Relaxed structures: C2/m NbSb2(10-1) on P63/mmc MoS2(0001)

3 cells of NbSb2(10-1) on 12 of MoS2(0001), with [101] along [1-210]; the film is strained by +0.8% and +0.2% in the plane and +0.0% along its normal. The learned potential PET-MAD placed the film on the substrate, for up to three pairs of terminations. DFT then relaxed up to 6 Å on each side of the interface, with the rest of the substrate held and the rest of the film rigid, and the same atoms of each slab alone.

The interface (48 Mo, 18 Nb, 96 S and 36 Sb atoms), relaxed in r2SCAN+rVV10:
198
Lattice="-4.7622 -8.2483 0 9.5243 -5.4989 0 0 0 50.4" pbc="T T F"
S 1.586 -10.08 7.546
S 4.761 -10.08 7.546
S -3.176 -7.33 7.546
S -0.001 -7.33 7.546
S 3.174 -7.33 7.546
S 6.348 -7.33 7.546
S -1.589 -4.581 7.546
S 1.586 -4.581 7.546
S 4.761 -4.581 7.546
S 7.936 -4.581 7.546
S -0.001 -1.832 7.546
S 3.174 -1.832 7.546
Mo 4.76 -11.914 9.102
Mo -0.002 -9.164 9.102
Mo 3.173 -9.164 9.102
Mo 6.347 -9.164 9.102
Mo -1.59 -6.415 9.102
Mo 1.585 -6.415 9.102
Mo 4.76 -6.415 9.102
Mo 7.935 -6.415 9.102
Mo -0.002 -3.666 9.102
Mo 3.173 -3.666 9.102
Mo 6.347 -3.666 9.102
Mo 1.585 -0.916 9.102
S 1.585 -10.079 10.658
S 4.76 -10.079 10.658
S -3.177 -7.33 10.658
S -0.002 -7.33 10.658
S 3.173 -7.33 10.658
S 6.347 -7.33 10.658
S -1.589 -4.58 10.658
S 1.585 -4.58 10.658
S 4.76 -4.58 10.658
S 7.935 -4.581 10.658
S -0.002 -1.831 10.658
S 3.173 -1.831 10.658
S 4.762 -11.914 13.707
S 0 -9.165 13.707
S 3.175 -9.165 13.707
S 6.349 -9.165 13.707
S -1.587 -6.415 13.707
S 1.587 -6.415 13.707
S 4.762 -6.415 13.707
S 7.937 -6.415 13.707
S 0 -3.666 13.707
S 3.175 -3.666 13.707
S 6.349 -3.666 13.707
S 1.587 -0.917 13.707
Mo 1.587 -10.081 15.263
Mo 4.762 -10.081 15.263
Mo -3.175 -7.332 15.263
Mo 0 -7.332 15.263
Mo 3.175 -7.332 15.263
Mo 6.349 -7.332 15.263
Mo -1.587 -4.582 15.263
Mo 1.587 -4.582 15.263
Mo 4.762 -4.582 15.263
Mo 7.937 -4.582 15.263
Mo 0 -1.833 15.263
Mo 3.175 -1.833 15.263
S 4.762 -11.914 16.819
S 0 -9.165 16.819
S 3.175 -9.165 16.819
S 6.349 -9.165 16.819
S -1.587 -6.415 16.819
S 1.587 -6.415 16.819
S 4.762 -6.415 16.819
S 7.937 -6.415 16.819
S 0 -3.666 16.819
S 3.175 -3.666 16.819
S 6.349 -3.666 16.819
S 1.587 -0.917 16.819
S 1.587 -10.081 19.909
S 4.762 -10.081 19.909
S -3.175 -7.332 19.909
S 0 -7.332 19.909
S 3.175 -7.332 19.909
S 6.349 -7.332 19.909
S -1.587 -4.582 19.909
S 1.587 -4.582 19.909
S 4.762 -4.582 19.909
S 7.937 -4.582 19.909
S 0 -1.833 19.909
S 3.175 -1.833 19.909
Mo 4.762 -11.914 21.464
Mo 0 -9.165 21.464
Mo 3.175 -9.165 21.464
Mo 6.349 -9.165 21.464
Mo -1.587 -6.415 21.464
Mo 1.587 -6.415 21.464
Mo 4.762 -6.415 21.464
Mo 7.937 -6.415 21.464
Mo 0 -3.666 21.464
Mo 3.175 -3.666 21.464
Mo 6.349 -3.666 21.464
Mo 1.587 -0.917 21.464
S 1.587 -10.081 23.02
S 4.762 -10.081 23.02
S -3.175 -7.332 23.02
S 0 -7.332 23.02
S 3.175 -7.332 23.02
S 6.349 -7.332 23.02
S -1.587 -4.582 23.02
S 1.587 -4.582 23.02
S 4.762 -4.582 23.02
S 7.937 -4.582 23.02
S 0 -1.833 23.02
S 3.175 -1.833 23.02
S 4.762 -11.923 26.107
S -0.001 -9.167 26.142
S 3.169 -9.162 26.125
S 6.356 -9.16 26.108
S -1.579 -6.423 26.121
S 1.59 -6.414 26.143
S 4.756 -6.409 26.132
S 7.94 -6.417 26.118
S 0.015 -3.667 26.128
S 3.175 -3.667 26.147
S 6.338 -3.663 26.133
S 1.596 -0.928 26.13
Mo 1.589 -10.083 27.692
Mo 4.772 -10.088 27.659
Mo -3.177 -7.337 27.67
Mo 0.001 -7.333 27.694
Mo 3.179 -7.334 27.691
Mo 6.352 -7.33 27.672
Mo -1.585 -4.579 27.665
Mo 1.589 -4.582 27.702
Mo 4.761 -4.582 27.699
Mo 7.933 -4.583 27.669
Mo 0.001 -1.833 27.683
Mo 3.175 -1.834 27.7
S 4.76 -11.919 29.213
S 3.198 -9.18 29.221
S 6.353 -9.165 29.221
S -1.601 -6.406 29.216
S 4.773 -6.423 29.243
S 7.936 -6.411 29.23
S -0.011 -3.663 29.239
S 1.581 -0.913 29.25
S 0.004 -9.164 29.257
S 1.589 -6.419 29.26
S 3.176 -3.666 29.264
S 6.356 -3.669 29.254
Sb 5.455 -10.675 32.318
Sb 2.257 -8.858 32.331
Sb -0.898 -7.034 32.332
Sb 7.359 -7.374 32.774
Sb 4.195 -5.516 32.769
Sb 1.026 -3.689 32.769
Nb 4.791 -8.141 33.586
Nb 1.625 -6.31 33.578
Nb -1.545 -4.483 33.588
Nb 3.263 -10.808 34.164
Nb 0.083 -8.979 34.185
Nb -3.091 -7.141 34.163
Sb 8.504 -5.392 34.512
Sb 5.331 -3.556 34.528
Sb 2.155 -1.724 34.526
Sb 5.766 -10.134 35.47
Sb 2.588 -8.3 35.473
Sb -0.58 -6.471 35.473
Sb 5.521 -6.893 36.094
Sb 2.346 -5.06 36.094
Sb -0.828 -3.227 36.094
Sb 2.759 -11.677 36.827
Sb -0.417 -9.845 36.837
Sb -3.592 -8.01 36.826
Nb 8.05 -6.176 37.345
Nb 4.876 -4.344 37.351
Nb 1.7 -2.51 37.35
Nb 6.502 -8.863 38.033
Nb 3.327 -7.03 38.033
Nb 0.152 -5.197 38.033
Sb 3.868 -9.76 38.61
Sb 0.694 -7.927 38.61
Sb -2.481 -6.094 38.61
Sb 5.818 -6.372 39.313
Sb 2.643 -4.539 39.313
Sb -0.532 -2.706 39.313
Sb 4.02 -13.153 39.93
Sb 0.845 -11.32 39.93
Sb -2.33 -9.487 39.93
Sb 6.026 -9.684 40.929
Sb 2.851 -7.851 40.929
Sb -0.324 -6.018 40.929
Nb 3.316 -10.709 41.239
Nb 0.141 -8.876 41.239
Nb -3.034 -7.043 41.239
Nb 6.552 -5.098 41.753
Nb 3.377 -3.265 41.753
Nb 0.202 -1.432 41.753
Sb 7.168 -7.702 42.689
Sb 3.993 -5.869 42.689
Sb 0.818 -4.036 42.689
Sb 4.298 -12.674 43.182
Sb 1.124 -10.841 43.182
Sb -2.051 -9.008 43.182

The strained slab of C2/m NbSb2(10-1) alone (18 Nb and 36 Sb atoms), relaxed in r2SCAN+rVV10:
54
Lattice="-4.7622 -8.2483 0 9.5243 -5.4989 0 0 0 24" pbc="T T F"
Sb 5.423 -10.735 6.568
Sb 2.248 -8.902 6.568
Sb -0.926 -7.069 6.568
Sb 7.343 -7.41 7.076
Sb 4.169 -5.577 7.075
Sb 0.994 -3.744 7.075
Nb 4.77 -8.2 7.863
Nb 1.596 -6.367 7.863
Nb -1.579 -4.534 7.863
Nb 3.236 -10.857 8.435
Nb 0.061 -9.024 8.435
Nb -3.113 -7.191 8.435
Sb 8.482 -5.437 8.813
Sb 5.307 -3.604 8.813
Sb 2.132 -1.771 8.813
Sb 5.74 -10.187 9.749
Sb 2.565 -8.354 9.749
Sb -0.61 -6.521 9.749
Sb 5.495 -6.945 10.377
Sb 2.32 -5.112 10.377
Sb -0.855 -3.279 10.377
Sb 2.734 -11.725 11.108
Sb -0.441 -9.892 11.108
Sb -3.615 -8.059 11.108
Nb 8.025 -6.226 11.631
Nb 4.85 -4.394 11.631
Nb 1.675 -2.561 11.631
Nb 6.475 -8.915 12.315
Nb 3.301 -7.082 12.315
Nb 0.126 -5.249 12.315
Sb 3.842 -9.812 12.892
Sb 0.667 -7.979 12.892
Sb -2.508 -6.146 12.892
Sb 5.791 -6.424 13.594
Sb 2.617 -4.591 13.594
Sb -0.558 -2.758 13.594
Sb 3.993 -13.205 14.212
Sb 0.819 -11.372 14.212
Sb -2.356 -9.54 14.212
Sb 6 -9.736 15.211
Sb 2.825 -7.903 15.211
Sb -0.35 -6.07 15.211
Nb 3.289 -10.761 15.521
Nb 0.114 -8.928 15.521
Nb -3.06 -7.095 15.521
Nb 6.525 -5.15 16.035
Nb 3.351 -3.317 16.035
Nb 0.176 -1.484 16.035
Sb 7.141 -7.755 16.97
Sb 3.966 -5.922 16.97
Sb 0.792 -4.089 16.97
Sb 4.272 -12.726 17.464
Sb 1.097 -10.894 17.464
Sb -2.077 -9.061 17.464
